Relaxed structures: Fm-3m BaSe(100) on F-43m ScNiSb(110)

6 cells of BaSe(100) on 5 of ScNiSb(110), with [01-3] along [1-11]; the film is strained by +2.6% and −3.3% in the plane and +0.4% along its normal. The learned potential PET-MAD placed the film on the substrate, for up to three pairs of terminations. DFT then relaxed up to 6 Å on each side of the interface, with the rest of the substrate held and the rest of the film rigid, and the same atoms of each slab alone.

The interface (36 Ba, 55 Ni, 55 Sb, 55 Sc and 36 Se atoms), relaxed in r2SCAN+rVV10:
237
Lattice="-8.5783 6.0657 0 -4.2891 -12.1315 0 0 0 56" pbc="T T F"
Sb -4.289 -9.117 7.386
Sb -8.578 -3.051 7.386
Sb -4.289 -3.051 7.386
Sb -8.578 3.015 7.386
Sb -4.289 3.015 7.386
Sc -8.578 -6.101 7.588
Sc -4.288 -6.101 7.588
Sc -8.578 -0.035 7.588
Sc -4.288 -0.035 7.588
Sc -8.578 6.031 7.588
Ni -6.434 -7.677 7.688
Ni -10.723 -1.611 7.688
Ni -6.434 -1.611 7.688
Ni -2.145 -1.611 7.688
Ni -6.434 4.454 7.688
Sc -6.431 -9.104 9.638
Sc -10.721 -3.038 9.638
Sc -6.431 -3.038 9.638
Sc -2.142 -3.038 9.638
Sc -6.431 3.027 9.638
Ni -4.289 -10.623 9.683
Sb -10.723 -6.056 9.668
Sb -6.434 -6.056 9.668
Sb -2.145 -6.056 9.668
Ni -8.578 -4.557 9.683
Ni -4.289 -4.557 9.683
Sb -6.434 0.01 9.668
Sb -2.145 0.01 9.668
Ni -8.578 1.508 9.683
Ni -4.289 1.508 9.683
Sb -4.29 -9.098 11.801
Ni -6.434 -7.585 11.803
Sc -12.866 -6.065 11.803
Sc -8.576 -6.065 11.803
Sc -4.287 -6.065 11.803
Sb -8.579 -3.032 11.801
Sb -4.29 -3.032 11.801
Ni -10.724 -1.519 11.803
Ni -6.434 -1.519 11.803
Ni -2.145 -1.519 11.803
Sc -8.576 0.001 11.803
Sc -4.287 0.001 11.803
Sb -8.579 3.034 11.801
Sb -4.29 3.034 11.801
Ni -6.434 4.547 11.803
Ni -4.289 -10.615 13.929
Sc -6.434 -9.099 13.929
Sb -10.723 -6.066 13.929
Sb -6.434 -6.066 13.929
Sb -2.145 -6.066 13.929
Ni -8.578 -4.549 13.929
Ni -4.289 -4.549 13.929
Sc -10.723 -3.033 13.929
Sc -6.434 -3.033 13.929
Sc -2.145 -3.033 13.929
Sb -6.434 0 13.929
Sb -2.145 0 13.929
Ni -8.578 1.516 13.929
Ni -4.289 1.516 13.929
Sc -6.434 3.033 13.929
Sb -4.289 -9.099 16.073
Ni -6.434 -7.582 16.073
Sc -8.578 -6.066 16.073
Sc -4.289 -6.066 16.073
Sb -8.578 -3.033 16.073
Sb -4.289 -3.033 16.073
Ni -10.723 -1.516 16.073
Ni -6.434 -1.516 16.073
Ni -2.145 -1.516 16.073
Sc -8.578 0 16.073
Sc -4.289 0 16.073
Sc 0 0 16.073
Sb -8.578 3.033 16.073
Sb -4.289 3.033 16.073
Ni -6.434 4.549 16.073
Ni -4.289 -10.615 18.218
Sc -6.434 -9.099 18.218
Sb -10.723 -6.066 18.218
Sb -6.434 -6.066 18.218
Sb -2.145 -6.066 18.218
Ni -8.578 -4.549 18.218
Ni -4.289 -4.549 18.218
Sc -10.723 -3.033 18.218
Sc -6.434 -3.033 18.218
Sc -2.145 -3.033 18.218
Sb -6.434 0 18.218
Sb -2.145 0 18.218
Ni -8.578 1.516 18.218
Ni -4.289 1.516 18.218
Sc -6.434 3.033 18.218
Sb -4.289 -9.099 20.363
Ni -6.434 -7.582 20.363
Sc -8.578 -6.066 20.363
Sc -4.289 -6.066 20.363
Sb -8.578 -3.033 20.363
Sb -4.289 -3.033 20.363
Ni -10.723 -1.516 20.363
Ni -6.434 -1.516 20.363
Ni -2.145 -1.516 20.363
Sc -8.578 0 20.363
Sc -4.289 0 20.363
Sc 0 0 20.363
Sb -8.578 3.033 20.363
Sb -4.289 3.033 20.363
Ni -6.434 4.549 20.363
Ni -4.289 -10.615 22.507
Sc -6.434 -9.099 22.507
Sb -10.723 -6.066 22.507
Sb -6.434 -6.066 22.507
Sb -2.145 -6.066 22.507
Ni -8.578 -4.549 22.507
Ni -4.289 -4.549 22.507
Sc -10.723 -3.033 22.507
Sc -6.434 -3.033 22.507
Sc -2.145 -3.033 22.507
Sb -6.434 0 22.507
Sb -2.145 0 22.507
Ni -8.578 1.516 22.507
Ni -4.289 1.516 22.507
Sc -6.434 3.033 22.507
Sb -4.283 -9.105 24.641
Ni -6.433 -7.586 24.63
Sc -8.585 -6.085 24.625
Sc -4.284 -6.079 24.642
Sb -8.579 -3.042 24.647
Sb -4.288 -3.026 24.633
Ni -10.722 -1.518 24.645
Ni -6.434 -1.512 24.647
Sb -8.579 3.022 24.647
Sb -4.284 3.019 24.647
Ni -6.432 4.543 24.64
Ni -2.139 -1.505 24.654
Sc -8.575 -0.016 24.656
Sc -4.286 -0.007 24.665
Sc -8.576 6.053 24.664
Sb -6.471 -6.063 26.736
Ni -4.301 -4.575 26.731
Ni -4.255 -10.656 26.766
Sc -6.393 -9.081 26.802
Sb -10.682 -6.083 26.786
Sb -2.143 -6.047 26.803
Ni -8.575 -4.592 26.77
Sc -10.726 -3.041 26.795
Sc -6.425 -3.037 26.781
Sc -2.143 -3.023 26.778
Sb -6.436 0.038 26.827
Sb -2.147 0.048 26.842
Ni -8.596 1.46 26.766
Ni -4.28 1.485 26.765
Sc -6.44 3.03 26.795
Sb -8.556 -9.099 28.847
Ni -6.443 -7.559 28.833
Sc -4.415 -6.042 28.8
Ni -10.771 -1.558 28.803
Ni -6.434 -1.581 28.752
Ni -2.11 -1.484 28.841
Sc -12.734 -6.11 28.882
Sb -8.574 -3.078 28.915
Sb -4.215 -3.012 28.91
Sb -8.617 2.973 28.895
Ni -6.407 4.497 28.882
Sb -4.304 -9.137 29.013
Sc -8.565 -6.064 28.99
Sc -8.642 -0.126 29.039
Sc -4.307 0.076 29.085
Se -6.424 -5.857 30.789
Se -10.938 -6.738 31.174
Ba -10.442 -3.706 31.774
Ba -5.822 -2.465 31.861
Se -8.838 -0.778 31.885
Se -4.696 0.56 31.917
Ba -7.844 -8.414 32.028
Ba -1.523 -0.131 32.095
Ba -7.738 2.219 32.064
Ba -3.442 -6.134 32.166
Se -2.425 -3.152 32.405
Se -4.835 -9.157 32.545
Se -9.916 -4.121 35.253
Se -5.781 -2.215 35.342
Ba -8.883 -1.061 35.307
Ba -4.635 0.814 35.317
Se -7.959 -8.213 35.392
Ba -11.062 -7.116 35.444
Se -3.568 -6.173 35.436
Se -1.389 -0.122 35.432
Se -7.755 1.969 35.4
Ba -4.626 -9.217 35.536
Ba -6.788 -5.225 35.481
Ba -2.489 -3.14 35.465
Se -4.631 -9.212 38.716
Ba -7.848 -8.201 38.716
Se -11.064 -7.19 38.716
Ba -3.558 -6.179 38.716
Se -6.775 -5.168 38.716
Ba -9.992 -4.157 38.716
Se -2.486 -3.146 38.716
Ba -5.703 -2.135 38.716
Se -8.92 -1.124 38.716
Ba -1.414 -0.113 38.716
Se -4.631 0.898 38.716
Ba -7.848 1.909 38.716
Ba -4.631 -9.212 42.033
Se -7.848 -8.201 42.033
Ba -11.064 -7.19 42.033
Se -3.558 -6.179 42.033
Ba -6.775 -5.168 42.033
Se -9.992 -4.157 42.033
Ba -2.486 -3.146 42.033
Se -5.703 -2.135 42.033
Ba -8.92 -1.124 42.033
Se -1.414 -0.113 42.033
Ba -4.631 0.898 42.033
Se -7.848 1.909 42.033
Se -4.631 -9.209 45.35
Ba -7.842 -8.202 45.355
Se -11.064 -7.187 45.35
Ba -3.553 -6.18 45.355
Se -6.775 -5.165 45.35
Ba -9.987 -4.158 45.355
Se -2.486 -3.143 45.35
Ba -5.698 -2.136 45.355
Se -8.92 -1.121 45.35
Ba -1.409 -0.114 45.355
Se -4.631 0.901 45.35
Ba -7.842 1.908 45.355
Ba -4.627 -9.214 48.59
Se -7.843 -8.202 48.614
Ba -11.061 -7.192 48.59
Se -3.554 -6.18 48.614
Ba -6.771 -5.171 48.59
Se -9.988 -4.158 48.614
Ba -2.482 -3.149 48.59
Se -5.699 -2.136 48.614
Ba -8.916 -1.127 48.59
Se -1.41 -0.114 48.614
Ba -4.627 0.895 48.59
Se -7.843 1.908 48.614

The strained slab of Fm-3m BaSe(100) alone (36 Ba and 36 Se atoms), relaxed in r2SCAN+rVV10:
72
Lattice="-8.5783 6.0657 0 -4.2891 -12.1315 0 0 0 30.24" pbc="T T F"
Se -4.615 -9.226 6.881
Ba -7.832 -8.216 6.905
Se -11.049 -7.204 6.881
Ba -3.543 -6.195 6.905
Se -6.759 -5.182 6.881
Ba -9.976 -4.173 6.905
Se -2.47 -3.16 6.881
Ba -5.687 -2.151 6.905
Se -8.904 -1.138 6.881
Ba -1.398 -0.129 6.905
Se -4.615 0.884 6.881
Ba -7.832 1.893 6.905
Ba -4.617 -9.225 10.139
Se -7.836 -8.212 10.144
Ba -11.051 -7.203 10.139
Se -3.547 -6.19 10.144
Ba -6.762 -5.181 10.139
Se -9.98 -4.168 10.144
Ba -2.473 -3.159 10.139
Se -5.691 -2.146 10.144
Ba -8.907 -1.137 10.139
Se -1.402 -0.125 10.144
Ba -4.617 0.885 10.139
Se -7.836 1.897 10.144
Se -4.619 -9.224 13.461
Ba -7.836 -8.213 13.461
Se -11.053 -7.202 13.461
Ba -3.547 -6.191 13.461
Se -6.764 -5.18 13.461
Ba -9.981 -4.169 13.461
Se -2.475 -3.158 13.461
Ba -5.691 -2.147 13.461
Se -8.908 -1.136 13.461
Ba -1.402 -0.125 13.461
Se -4.619 0.886 13.461
Ba -7.836 1.897 13.461
Ba -4.619 -9.224 16.778
Se -7.836 -8.213 16.778
Ba -11.053 -7.202 16.778
Se -3.547 -6.191 16.778
Ba -6.764 -5.18 16.778
Se -9.981 -4.169 16.778
Ba -2.475 -3.158 16.778
Se -5.691 -2.147 16.778
Ba -8.908 -1.136 16.778
Se -1.402 -0.125 16.778
Ba -4.619 0.886 16.778
Se -7.836 1.897 16.778
Se -4.619 -9.221 20.095
Ba -7.831 -8.214 20.1
Se -11.053 -7.199 20.095
Ba -3.542 -6.192 20.1
Se -6.764 -5.177 20.095
Ba -9.975 -4.17 20.1
Se -2.475 -3.155 20.095
Ba -5.686 -2.148 20.1
Se -8.908 -1.134 20.095
Ba -1.397 -0.126 20.1
Se -4.619 0.888 20.095
Ba -7.831 1.896 20.1
Ba -4.615 -9.227 23.335
Ba -11.049 -7.205 23.335
Ba -6.76 -5.183 23.335
Ba -2.471 -3.161 23.335
Ba -8.905 -1.139 23.335
Ba -4.615 0.883 23.335
Se -7.832 -8.214 23.359
Se -3.543 -6.192 23.359
Se -9.976 -4.17 23.359
Se -5.687 -2.148 23.359
Se -1.398 -0.126 23.359
Se -7.832 1.896 23.359
